Relaxed structures from a DFT study of Nb on C's site in SiC (P63mc); 4H polytype, quasi-cubic (k) C site, Nb relaxed off the site

They can include metastable forms, forms that only their symmetry keeps from distorting, and reference structures, such as a clean host or a free molecule. Many lattices were held, and may come from another functional.

A supercell with the defect (35 C, 1 Nb and 36 Si atoms, charge +1), relaxed in r2SCAN:
72
Lattice="9.228 0 0 4.614 7.9917 0 0 0 10.0714" pbc="T T T"
Si 4.611 2.661 0.017
Si 7.709 2.676 0.033
Si 6.173 5.337 0.033
Si 12.305 5.339 0.016
Si 10.777 7.987 0.015
Nb 0.568 0.327 1.171
C 6.14 0.006 1.886
C 4.573 2.639 1.895
C 10.727 2.616 1.871
C 7.622 2.706 1.914
C 6.155 5.245 1.914
C 3.075 5.313 1.887
C 9.216 5.319 1.876
C 7.631 7.979 1.871
Si 3.044 1.755 2.528
Si 6.116 1.776 2.52
Si 4.597 4.407 2.52
Si 7.68 4.433 2.529
Si 10.754 4.431 2.491
Si 9.216 7.096 2.491
Si 12.401 7.159 2.468
Si 9.101 1.903 2.686
Si 6.199 6.927 2.686
C 3.06 1.765 4.417
C 6.145 1.779 4.416
C 4.615 4.43 4.416
C 7.697 4.443 4.416
C 10.768 4.445 4.382
C 9.235 7.1 4.381
C 12.321 7.112 4.414
C 9.211 1.811 4.531
C 6.175 7.069 4.531
Si 4.605 2.657 5.036
Si 10.775 2.695 5.033
Si 9.236 5.331 5.019
Si 12.303 5.329 4.999
Si 4.613 7.99 5.029
Si 7.723 7.981 5.033
Si 10.768 7.988 4.999
Si 7.659 2.69 5.062
Si 6.16 5.286 5.062
C 4.614 2.663 6.93
C 7.673 2.699 6.929
C 10.775 2.701 6.901
C 6.175 5.294 6.929
C 9.237 5.332 6.91
C 12.291 5.315 6.894
C 7.728 7.979 6.9
C 10.75 7.985 6.895
C 4.612 7.989 7.041
Si 1.655 0.954 7.459
Si 7.578 0.96 7.496
Si 4.621 6.08 7.496
Si 4.621 0.892 7.56
Si 6.141 3.544 7.598
Si 3.084 3.555 7.56
Si 9.228 3.566 7.552
Si 7.703 6.207 7.552
Si 10.769 6.216 7.551
Si 13.827 7.982 9.042
C 1.628 0.938 9.305
C 4.633 0.886 9.447
C 7.666 0.924 9.409
C 3.084 3.568 9.448
C 9.225 3.565 9.437
C 4.633 6.176 9.409
C 7.701 6.205 9.437
C 10.779 6.222 9.443
C 6.156 3.553 9.481
Si 10.76 2.699 10.039
Si 7.718 7.967 10.039
Si 9.237 5.332 10.069

A supercell with the defect (127 C, 1 Nb and 128 Si atoms, charge +1), relaxed in r2SCAN:
256
Lattice="12.304 0 0 6.152 10.6556 0 0 0 20.1428" pbc="T T T"
Si 4.608 2.66 0.005
Si 7.685 2.662 0.008
Si 10.776 2.688 0.027
Si 6.148 5.324 0.008
Si 9.227 5.327 0.01
Si 12.302 5.342 0.003
Si 15.38 5.335 0.006
Si 7.717 7.987 0.027
Si 10.777 7.982 0.003
Si 13.848 7.995 0.005
Si 16.917 7.993 0.017
Si 12.31 10.652 0.005
Si 15.381 10.654 0.017
Nb 0.576 0.332 1.178
C 9.227 0.017 1.888
C 4.585 2.647 1.89
C 13.807 2.621 1.863
C 7.661 2.661 1.891
C 10.685 2.743 1.913
C 6.135 5.305 1.891
C 9.217 5.321 1.889
C 12.291 5.33 1.889
C 15.364 5.314 1.888
C 7.718 7.882 1.913
C 4.628 7.983 1.888
C 10.762 7.979 1.889
C 13.849 7.996 1.886
C 9.173 10.648 1.862
C 12.284 10.648 1.888
Si 3.048 1.76 2.536
Si 6.131 1.77 2.522
Si 9.198 1.789 2.53
Si 4.598 4.425 2.522
Si 7.678 4.433 2.525
Si 13.82 4.426 2.512
Si 10.734 4.476 2.537
Si 6.148 7.071 2.53
Si 9.243 7.058 2.537
Si 12.313 7.109 2.523
Si 15.388 7.107 2.521
Si 10.742 9.756 2.512
Si 13.849 9.773 2.521
Si 17.022 9.829 2.476
Si 12.166 1.925 2.684
Si 7.75 9.573 2.685
C 3.057 1.766 4.425
C 6.144 1.775 4.414
C 9.224 1.783 4.424
C 4.609 4.434 4.414
C 7.687 4.439 4.418
C 13.842 4.439 4.407
C 10.76 4.451 4.429
C 6.156 7.098 4.424
C 9.235 7.094 4.429
C 12.31 7.108 4.414
C 15.387 7.109 4.412
C 10.765 9.768 4.408
C 13.85 9.772 4.412
C 16.937 9.779 4.406
C 12.285 1.82 4.517
C 7.718 9.73 4.518
Si 6.155 -0.001 5.034
Si 9.241 0 5.031
Si 4.605 2.659 5.041
Si 7.682 2.663 5.044
Si 6.147 5.321 5.044
Si 12.304 5.332 5.041
Si 15.38 5.332 5.034
Si 4.62 8.004 5.031
Si 10.769 7.99 5.042
Si 13.849 7.996 5.036
Si 0.002 0.002 5.053
Si 10.738 2.687 5.089
Si 13.842 2.679 5.072
Si 9.222 5.324 5.055
Si 7.696 7.956 5.09
Si 9.241 10.649 5.072
C 0.003 0.002 6.942
C 3.083 0.001 6.948
C 6.152 -0.001 6.924
C 9.232 0.001 6.924
C 1.542 2.669 6.948
C 4.61 2.662 6.929
C 7.685 2.663 6.931
C 3.075 5.329 6.924
C 6.149 5.324 6.931
C 9.223 5.325 6.939
C 12.305 5.328 6.928
C 4.616 7.994 6.924
C 10.767 7.992 6.928
C 13.844 7.993 6.924
C 10.752 2.672 6.959
C 7.69 7.976 6.96
Si 1.539 0.888 7.568
Si 4.618 0.888 7.565
Si 7.691 0.885 7.553
Si 10.764 0.886 7.565
Si 6.147 3.548 7.558
Si 3.078 3.555 7.565
Si 9.216 3.552 7.574
Si 12.301 3.555 7.567
Si 4.612 6.218 7.553
Si 7.685 6.205 7.574
Si 10.764 6.214 7.557
Si 13.842 6.217 7.554
Si 6.15 8.878 7.565
Si 9.229 8.875 7.567
Si 12.305 8.879 7.554
Si 15.382 8.881 7.553
C 7.69 0.886 9.449
C 4.613 6.216 9.449
C 10.763 6.213 9.45
C 13.841 6.215 9.447
C 12.303 8.878 9.447
C 15.379 8.879 9.449
C 1.537 0.887 9.46
C 4.614 0.887 9.456
C 10.764 0.886 9.458
C 6.148 3.549 9.452
C 3.076 3.552 9.456
C 9.222 3.55 9.463
C 12.301 3.552 9.457
C 7.686 6.21 9.463
C 6.15 8.878 9.458
C 9.227 8.877 9.457
Si -0.001 -0.001 10.073
Si 6.154 -0.001 10.069
Si 4.614 2.664 10.073
Si 7.686 2.662 10.073
Si 10.764 2.664 10.074
Si 13.841 2.665 10.074
Si 3.076 5.329 10.069
Si 6.149 5.325 10.073
Si 9.226 5.326 10.075
Si 12.303 5.33 10.068
Si 7.689 7.99 10.074
Si 10.768 7.99 10.068
Si 13.842 7.992 10.066
Si 16.917 7.992 10.071
Si 9.229 10.654 10.074
Si 15.38 10.654 10.071
C 0 0 11.965
C 6.155 0.001 11.956
C 9.23 0 11.963
C 4.616 2.665 11.961
C 7.689 2.664 11.961
C 10.767 2.665 11.965
C 13.841 2.665 11.964
C 3.078 5.33 11.956
C 6.151 5.326 11.961
C 9.229 5.328 11.961
C 12.305 5.331 11.955
C 4.615 7.993 11.963
C 7.691 7.993 11.965
C 10.769 7.991 11.955
C 13.843 7.992 11.954
C 9.228 10.654 11.964
Si 3.08 1.779 12.581
Si 6.153 1.776 12.586
Si 9.227 1.778 12.583
Si 12.305 1.775 12.586
Si 4.615 4.441 12.586
Si 7.691 4.441 12.587
Si 10.769 4.446 12.581
Si 13.844 4.447 12.578
Si 6.153 7.101 12.583
Si 9.234 7.104 12.581
Si 12.308 7.106 12.582
Si 15.379 7.105 12.581
Si 7.689 9.769 12.586
Si 10.773 9.766 12.578
Si 13.842 9.767 12.581
Si 16.921 9.769 12.586
C 3.081 1.78 14.475
C 6.156 1.778 14.482
C 9.229 1.781 14.479
C 12.306 1.775 14.497
C 4.617 4.443 14.482
C 7.694 4.443 14.483
C 10.771 4.451 14.473
C 13.845 4.452 14.468
C 6.156 7.103 14.479
C 9.24 7.104 14.473
C 12.311 7.108 14.477
C 15.38 7.106 14.475
C 7.69 9.771 14.497
C 10.778 9.765 14.468
C 13.843 9.768 14.475
C 16.922 9.77 14.496
Si 6.156 0.001 15.097
Si 9.217 0.003 15.085
Si 12.302 -0.001 15.094
Si 4.619 2.667 15.099
Si 7.689 2.667 15.103
Si 10.761 2.681 15.08
Si 13.85 2.684 15.073
Si 3.079 5.331 15.097
Si 6.154 5.326 15.103
Si 9.231 5.33 15.099
Si 12.308 5.336 15.096
Si 4.611 7.981 15.085
Si 7.702 7.979 15.08
Si 10.775 7.992 15.096
Si 13.845 7.994 15.1
Si 9.249 10.654 15.073
C 4.616 2.665 16.988
C 7.69 2.666 16.994
C 10.76 2.701 16.964
C 13.847 2.699 16.951
C 6.154 5.327 16.994
C 9.232 5.33 16.99
C 12.307 5.337 16.985
C 15.379 5.332 16.987
C 7.719 7.968 16.964
C 10.775 7.99 16.985
C 13.848 7.995 16.991
C 16.905 7.973 16.973
C 9.261 10.643 16.951
C 12.308 10.653 16.987
C 15.357 10.654 16.973
C 18.451 10.653 17.097
Si 1.65 0.953 17.521
Si 4.633 0.89 17.616
Si 7.673 0.892 17.628
Si 10.652 0.969 17.561
Si 3.088 3.566 17.616
Si 6.15 3.551 17.629
Si 9.215 3.567 17.631
Si 12.302 3.57 17.611
Si 4.61 6.199 17.628
Si 7.697 6.197 17.631
Si 10.768 6.217 17.624
Si 13.844 6.22 17.625
Si 6.165 8.74 17.561
Si 9.243 8.869 17.611
Si 12.309 8.879 17.625
Si 15.378 8.878 17.626
Si 18.436 10.643 19.128
C 1.624 0.937 19.366
C 4.626 0.884 19.509
C 7.694 0.885 19.518
C 10.735 0.929 19.475
C 6.146 3.548 19.52
C 3.079 3.563 19.509
C 9.227 3.551 19.523
C 12.297 3.569 19.503
C 4.613 6.22 19.518
C 7.689 6.215 19.523
C 10.762 6.213 19.516
C 13.842 6.22 19.517
C 6.173 8.831 19.474
C 9.24 8.865 19.503
C 12.309 8.877 19.517
C 15.392 8.886 19.517
Si 13.835 2.701 20.105
Si 9.257 10.631 20.105

A supercell with the defect (35 C, 1 Nb and 36 Si atoms, charge +1), relaxed in HSE06 with r2SCAN's correction to the forces for the k-mesh:
72
Lattice="9.2062 0 0 4.6031 7.9728 0 0 0 10.0483" pbc="T T T"
Si 4.598 2.655 0.021
Si 7.691 2.668 0.04
Si 6.156 5.326 0.04
Si 9.213 5.319 0
Si 12.275 5.328 0.021
Si 10.751 7.967 0.02
Nb 0.563 0.324 1.161
C 6.124 0.005 1.887
C 4.559 2.632 1.895
C 10.696 2.604 1.869
C 7.604 2.699 1.916
C 6.14 5.234 1.916
C 3.066 5.301 1.888
C 9.192 5.307 1.875
C 7.605 7.959 1.869
Si 3.036 1.752 2.525
Si 6.103 1.774 2.518
Si 4.587 4.399 2.518
Si 7.664 4.425 2.528
Si 10.729 4.42 2.487
Si 9.193 7.082 2.487
Si 12.377 7.147 2.463
Si 9.079 1.892 2.685
Si 6.177 6.917 2.684
C 3.058 1.768 4.41
C 6.137 1.782 4.41
C 4.61 4.427 4.41
C 7.686 4.439 4.41
C 10.748 4.441 4.373
C 9.219 7.09 4.373
C 12.299 7.103 4.405
C 9.195 1.813 4.528
C 6.165 7.061 4.527
Si 0.002 0.003 5.025
Si 6.143 0 4.989
Si 4.597 2.655 5.028
Si 10.752 2.694 5.023
Si 9.217 5.323 5.01
Si 12.277 5.322 4.988
Si 7.708 7.967 5.023
Si 7.643 2.689 5.053
Si 6.149 5.277 5.054
C 4.604 2.658 6.919
C 7.656 2.695 6.918
C 10.751 2.698 6.888
C 6.162 5.282 6.918
C 9.217 5.321 6.897
C 12.262 5.304 6.881
C 7.712 7.961 6.887
C 10.725 7.967 6.882
C 4.602 7.972 7.029
Si 1.652 0.953 7.441
Si 4.609 0.889 7.547
Si 7.557 0.959 7.482
Si 3.075 3.546 7.547
Si 9.204 3.557 7.538
Si 4.609 6.063 7.482
Si 7.684 6.191 7.538
Si 10.742 6.201 7.538
Si 6.125 3.535 7.587
Si 13.797 7.965 9.013
C 1.617 0.931 9.285
C 4.617 0.88 9.43
C 7.65 0.916 9.395
C 3.072 3.557 9.43
C 9.198 3.553 9.419
C 4.618 6.165 9.395
C 7.678 6.187 9.419
C 10.748 6.204 9.425
C 6.136 3.541 9.466
Si 10.732 2.691 10.02
Si 7.696 7.948 10.02

A supercell with the defect (35 C, 1 Nb and 36 Si atoms, charge +1), relaxed in PBEsol with r2SCAN's correction to the forces for the k-mesh:
72
Lattice="9.2371 0 0 4.6185 7.9995 0 0 0 10.0796" pbc="T T T"
Si 4.614 2.664 0.022
Si 7.72 2.676 0.044
Si 6.177 5.347 0.043
Si 9.244 5.337 0
Si 12.315 5.346 0.023
Si 10.787 7.994 0.022
Nb 0.576 0.332 1.151
C 6.144 0.005 1.894
C 4.573 2.64 1.902
C 10.728 2.604 1.874
C 7.628 2.706 1.924
C 3.075 5.319 1.895
C 6.157 5.251 1.923
C 9.222 5.324 1.88
C 7.622 7.986 1.875
Si 3.045 1.757 2.535
Si 6.121 1.78 2.526
Si 4.601 4.412 2.527
Si 7.689 4.441 2.538
Si 10.762 4.432 2.493
Si 9.22 7.105 2.493
Si 12.426 7.176 2.464
Si 9.107 1.895 2.696
Si 6.194 6.94 2.696
C 3.069 1.774 4.425
C 6.157 1.789 4.424
C 4.626 4.442 4.424
C 7.712 4.456 4.424
C 10.784 4.457 4.385
C 9.251 7.114 4.384
C 12.342 7.129 4.414
C 9.227 1.818 4.544
C 6.186 7.086 4.544
Si 0.002 0.003 5.044
Si 6.165 0.001 5.002
Si 4.612 2.665 5.045
Si 10.789 2.704 5.039
Si 9.249 5.342 5.026
Si 12.318 5.341 5.002
Si 7.736 7.994 5.038
Si 7.668 2.699 5.07
Si 6.17 5.295 5.07
C 4.62 2.667 6.941
C 7.682 2.706 6.94
C 10.786 2.709 6.909
C 6.185 5.299 6.94
C 9.249 5.339 6.918
C 12.301 5.321 6.901
C 7.74 7.986 6.908
C 10.76 7.992 6.902
C 4.616 7.997 7.048
Si 1.66 0.956 7.46
Si 7.58 0.963 7.505
Si 4.624 6.08 7.505
Si 4.624 0.892 7.572
Si 6.145 3.546 7.616
Si 3.086 3.558 7.573
Si 9.235 3.57 7.562
Si 7.71 6.211 7.562
Si 10.778 6.222 7.563
Si 13.842 7.99 9.03
C 1.626 0.935 9.312
C 7.677 0.918 9.43
C 9.229 3.566 9.448
C 4.634 6.186 9.429
C 7.704 6.207 9.448
C 4.633 0.883 9.461
C 3.082 3.569 9.462
C 6.158 3.554 9.501
C 10.784 6.226 9.455
Si 10.766 2.698 10.05
Si 7.72 7.974 10.051
